Relaxed structures: F-43m TaRuSb(110) on I4/mmm Ba2ZrO4(001)

2 cells of TaRuSb(110) on 3 of Ba2ZrO4(001), with [1-10] along [010]; the film is strained by +2.1% and −3.7% in the plane and +1.1% along its normal. The learned potential PET-MAD placed the film on the substrate, for up to three pairs of terminations. DFT then relaxed up to 6 Å on each side of the interface, with the rest of the substrate held and the rest of the film rigid, and the same atoms of each slab alone.

The interface (18 Ba, 36 O, 22 Ru, 22 Sb, 22 Ta and 9 Zr atoms), relaxed in r2SCAN+rVV10:
129
Lattice="4.1816 0 0 0 12.5449 0 0 0 56" pbc="T T F"
O 4.17 0.004 6.744
O 4.17 4.186 6.744
O 4.17 8.368 6.744
Ba 2.094 2.093 6.862
Ba 2.094 6.275 6.862
Ba 2.094 10.457 6.862
Zr 4.179 0.002 8.808
O 4.175 2.093 8.814
O 2.086 4.179 8.812
Zr 4.179 4.184 8.808
O 4.175 6.275 8.814
O 2.086 8.36 8.812
Zr 4.179 8.366 8.808
O 4.175 10.457 8.814
O 2.086 12.542 8.812
Ba 2.088 2.091 10.817
Ba 2.088 6.273 10.817
Ba 2.088 10.455 10.817
O 4.176 0.008 10.959
O 4.176 4.19 10.959
O 4.176 8.371 10.959
O 2.091 2.091 13.422
O 2.091 6.272 13.422
O 2.091 10.454 13.422
Ba 0 0 13.558
Ba 0 4.182 13.558
Ba 0 8.363 13.558
O 2.091 0 15.54
O 0 2.091 15.54
Zr 2.091 2.091 15.54
O 2.091 4.182 15.54
O 0 6.272 15.54
Zr 2.091 6.272 15.54
O 2.091 8.363 15.54
O 0 10.454 15.54
Zr 2.091 10.454 15.54
Ba 0 0 17.523
Ba 0 4.182 17.523
Ba 0 8.363 17.523
O 2.091 2.091 17.659
O 2.091 6.272 17.659
O 2.091 10.454 17.659
O 0 4.077 20
O 4.181 12.36 20.238
Ba 2.091 2.187 20.256
Ba 2.09 6.3 20.304
O 0 8.543 20.318
Ba 2.091 10.33 20.369
O 2.091 4.209 22.049
O 4.181 6.303 22.074
Zr 4.181 0.005 22.187
O 4.181 2.036 22.166
Zr 4.181 4.192 22.169
Zr 4.181 8.304 22.438
O 2.09 8.372 22.457
O 2.09 12.527 22.529
O 4.181 10.475 22.614
O 0 4.23 24.102
Ba 2.09 2.378 24.409
Ba 2.09 10.351 24.428
Ba 2.091 6.038 24.497
O 0 8.048 24.668
O 0 1.157 25.43
Ta 0 7.968 26.736
Sb 0 4.965 27.072
Ta 4.181 1.734 27.204
Sb 0 10.967 27.159
Ru 2.091 3.23 27.282
Ru 2.09 9.289 27.262
Ta 2.091 4.681 29.321
Sb 2.091 7.788 29.336
Ta 2.091 10.943 29.312
Ru 0 12.538 29.307
Sb 2.091 1.587 29.364
Ru 0 6.245 29.397
Ta 0 1.542 31.518
Ru 2.09 3.106 31.536
Sb 4.181 4.727 31.537
Ta 0 7.817 31.503
Ru 2.091 9.4 31.502
Sb 0 11.01 31.513
Sb 2.091 1.597 33.704
Ta 2.09 4.683 33.709
Ru 0 6.251 33.706
Sb 2.091 7.869 33.704
Ta 2.09 10.955 33.709
Ru 0 12.524 33.706
Ta 4.181 1.547 35.904
Ru 2.091 3.115 35.901
Sb 0 4.733 35.9
Ta 4.181 7.819 35.904
Ru 2.091 9.387 35.901
Sb 0 11.005 35.9
Sb 2.091 1.597 38.095
Ta 2.09 4.683 38.099
Ru 0 6.251 38.096
Sb 2.091 7.869 38.095
Ta 2.09 10.955 38.099
Ru 0 12.524 38.096
Ta 4.181 1.547 40.295
Ru 2.091 3.115 40.292
Sb 0 4.733 40.291
Ta 4.181 7.819 40.295
Ru 2.091 9.387 40.292
Sb 0 11.005 40.291
Sb 2.091 1.597 42.486
Ta 2.09 4.683 42.49
Ru 0 6.251 42.487
Sb 2.091 7.869 42.486
Ta 2.09 10.955 42.49
Ru 0 12.524 42.487
Ta 4.181 1.554 44.646
Ta 4.181 7.826 44.646
Ru 2.09 3.115 44.651
Sb 0 4.737 44.698
Ru 2.09 9.388 44.651
Sb 0 11.01 44.698
Sb 2.089 1.591 46.796
Sb 2.089 7.864 46.796
Ru 4.181 0.021 46.859
Ta 2.091 4.683 46.932
Ru 4.181 6.294 46.859
Ta 2.091 10.955 46.932
Ta 4.179 1.538 48.932
Ru 2.091 3.071 48.913
Ta 4.179 7.81 48.932
Ru 2.091 9.344 48.913
Sb 4.177 4.844 49.231
Sb 4.177 11.117 49.231

The strained slab of F-43m TaRuSb(110) alone (22 Ru, 22 Sb and 22 Ta atoms), relaxed in r2SCAN+rVV10:
66
Lattice="4.1816 0 0 0 12.5449 0 0 0 35.84" pbc="T T F"
Sb 0 4.895 6.754
Sb 0 11.168 6.754
Ta 0 1.539 7.11
Ru 2.091 3.076 7.089
Ta 0.001 7.812 7.111
Ru 2.091 9.348 7.089
Ru 0.001 0.001 9.144
Ta 2.091 4.638 9.083
Ru 0 6.273 9.144
Ta 2.091 10.91 9.083
Sb 2.091 1.572 9.209
Sb 2.091 7.844 9.209
Sb 0.001 4.721 11.323
Sb 0.001 10.994 11.323
Ta 0.001 1.531 11.361
Ru 2.091 3.102 11.353
Ta 0.001 7.803 11.361
Ru 2.091 9.374 11.353
Sb 2.092 1.582 13.529
Ta 2.091 4.668 13.534
Ru 0.001 6.236 13.53
Sb 2.092 7.854 13.529
Ta 2.091 10.94 13.534
Ru 0.001 12.509 13.53
Ta 0 1.532 15.729
Ru 2.092 3.1 15.726
Sb 0.001 4.718 15.725
Ta 0 7.804 15.729
Ru 2.092 9.373 15.726
Sb 0.001 10.991 15.725
Sb 2.092 1.582 17.92
Ta 2.091 4.668 17.924
Ru 0.001 6.236 17.921
Sb 2.092 7.854 17.92
Ta 2.091 10.94 17.924
Ru 0.001 12.509 17.921
Ta 0 1.532 20.12
Ru 2.092 3.1 20.117
Sb 0.001 4.718 20.115
Ta 0 7.804 20.12
Ru 2.092 9.373 20.117
Sb 0.001 10.991 20.115
Sb 2.092 1.582 22.311
Ta 2.091 4.668 22.315
Ru 0.001 6.236 22.312
Sb 2.092 7.854 22.311
Ta 2.091 10.94 22.315
Ru 0.001 12.509 22.312
Ta 0 1.539 24.471
Ru 2.091 3.1 24.476
Sb 0.001 4.723 24.523
Ta 0 7.812 24.471
Ru 2.091 9.373 24.476
Sb 0.001 10.995 24.523
Sb 2.09 1.576 26.621
Sb 2.09 7.849 26.621
Ru 0 0.007 26.684
Ru 0 6.279 26.684
Ta 2.092 4.668 26.757
Ta 2.092 10.94 26.757
Ru 2.092 3.057 28.738
Ru 2.092 9.329 28.738
Ta 4.18 1.523 28.757
Ta 4.18 7.795 28.757
Sb 4.178 4.83 29.056
Sb 4.178 11.102 29.056
